Relaxed structures: HfTa2Cr8Al

One point defect at a time was put into HfTa2Cr8Al: Cr vacancy (site 1 of 4); Ta vacancy (next to 3 Al, 12 Cr and 1 Ta). The perfect cell has 36 atoms. Its lattice was held, and the atoms relaxed.

HfTa2Cr8Al (P3m1), relaxed in r2SCAN:
{"group": "P3m1", "cell": {"a": 4.866, "c": 7.979}, "sites": [["Al", "1a", 0, 0, 0.6249], ["Cr", "1c", "2/3", "1/3", 0.062], ["Cr", "1c", "2/3", "1/3", 0.5624], ["Cr", "3d", 0.0051, 0.5026, 0.8089], ["Cr", "3d", 0.3264, 0.1632, 0.3171], ["Hf", "1a", 0, 0, 0.0007], ["Ta", "1b", "1/3", "2/3", 0.1271], ["Ta", "1b", "1/3", "2/3", 0.504]]}

HfTa2Cr8Al (P3m1), relaxed in PBEsol:
{"group": "P3m1", "cell": {"a": 4.843, "c": 7.921}, "sites": [["Al", "1a", 0, 0, 0.3748], ["Cr", "1c", "2/3", "1/3", 0.4382], ["Cr", "1c", "2/3", "1/3", 0.9379], ["Cr", "3d", 0.0054, 0.5027, 0.1911], ["Cr", "3d", 0.3265, 0.1633, 0.6829], ["Hf", "1a", 0, 0, 0.999], ["Ta", "1b", "1/3", "2/3", 0.4958], ["Ta", "1b", "1/3", "2/3", 0.873]]}

A neutral Cr vacancy (site 1 of 4) in HfTa2Cr8Al (P3m1), 36-atom cell, relaxed in r2SCAN:
{"group": "P31m", "cell": {"a": 8.428, "c": 7.979}, "sites": [["Al", "3c", 0, 0.3336, 0.3749], ["Cr", "1a", 0, 0, 0.4405], ["Cr", "2b", "1/3", "2/3", 0.4366], ["Cr", "2b", "1/3", "2/3", 0.9381], ["Cr", "3c", 0, 0.1654, 0.6883], ["Cr", "3c", 0, 0.8341, 0.1904], ["Cr", "6d", 0.1627, 0.6675, 0.1902], ["Cr", "6d", 0.1632, 0.4945, 0.682], ["Hf", "3c", 0, 0.3309, 0.9986], ["Ta", "3c", 0, 0.6582, 0.872], ["Ta", "3c", 0, 0.6668, 0.4964]]}

A neutral Cr vacancy (site 1 of 4) in HfTa2Cr8Al (P3m1), 36-atom cell, relaxed in PBEsol:
{"group": "P31m", "cell": {"a": 8.388, "c": 7.921}, "sites": [["Al", "3c", 0, 0.3335, 0.625], ["Cr", "1a", 0, 0, 0.5594], ["Cr", "2b", "1/3", "2/3", 0.0624], ["Cr", "2b", "1/3", "2/3", 0.5629], ["Cr", "3c", 0, 0.1654, 0.3117], ["Cr", "3c", 0, 0.834, 0.8098], ["Cr", "6d", 0.1627, 0.6675, 0.81], ["Cr", "6d", 0.1632, 0.4945, 0.3179], ["Hf", "3c", 0, 0.3309, 0.0016], ["Ta", "3c", 0, 0.659, 0.1277], ["Ta", "3c", 0, 0.6669, 0.5036]]}

A neutral Ta vacancy (next to 3 Al, 12 Cr and 1 Ta) in HfTa2Cr8Al (P3m1), 36-atom cell, relaxed in r2SCAN:
{"group": "P31m", "cell": {"a": 8.428, "c": 7.979}, "sites": [["Al", "3c", 0, 0.6655, 0.3744], ["Cr", "3c", 0, 0.1622, 0.1939], ["Cr", "3c", 0, 0.333, 0.4406], ["Cr", "3c", 0, 0.3343, 0.9381], ["Cr", "3c", 0, 0.5053, 0.6795], ["Cr", "6d", 0.1631, 0.8317, 0.6825], ["Cr", "6d", 0.1706, 0.5023, 0.191], ["Hf", "3c", 0, 0.6671, 0.9987], ["Ta", "1a", 0, 0, 0.8751], ["Ta", "2b", "1/3", "2/3", 0.4946], ["Ta", "2b", "1/3", "2/3", 0.8729]]}

A neutral Ta vacancy (next to 3 Al, 12 Cr and 1 Ta) in HfTa2Cr8Al (P3m1), 36-atom cell, relaxed in PBEsol:
{"group": "P31m", "cell": {"a": 8.388, "c": 7.921}, "sites": [["Al", "3c", 0, 0.6676, 0.6254], ["Cr", "3c", 0, 0.162, 0.806], ["Cr", "3c", 0, 0.3338, 0.5594], ["Cr", "3c", 0, 0.3342, 0.0617], ["Cr", "3c", 0, 0.5054, 0.3204], ["Cr", "6d", 0.1632, 0.8319, 0.3177], ["Cr", "6d", 0.1705, 0.5026, 0.8088], ["Hf", "3c", 0, 0.6672, 0.0015], ["Ta", "1a", 0, 0, 0.126], ["Ta", "2b", "1/3", "2/3", 0.1272], ["Ta", "2b", "1/3", "2/3", 0.5055]]}
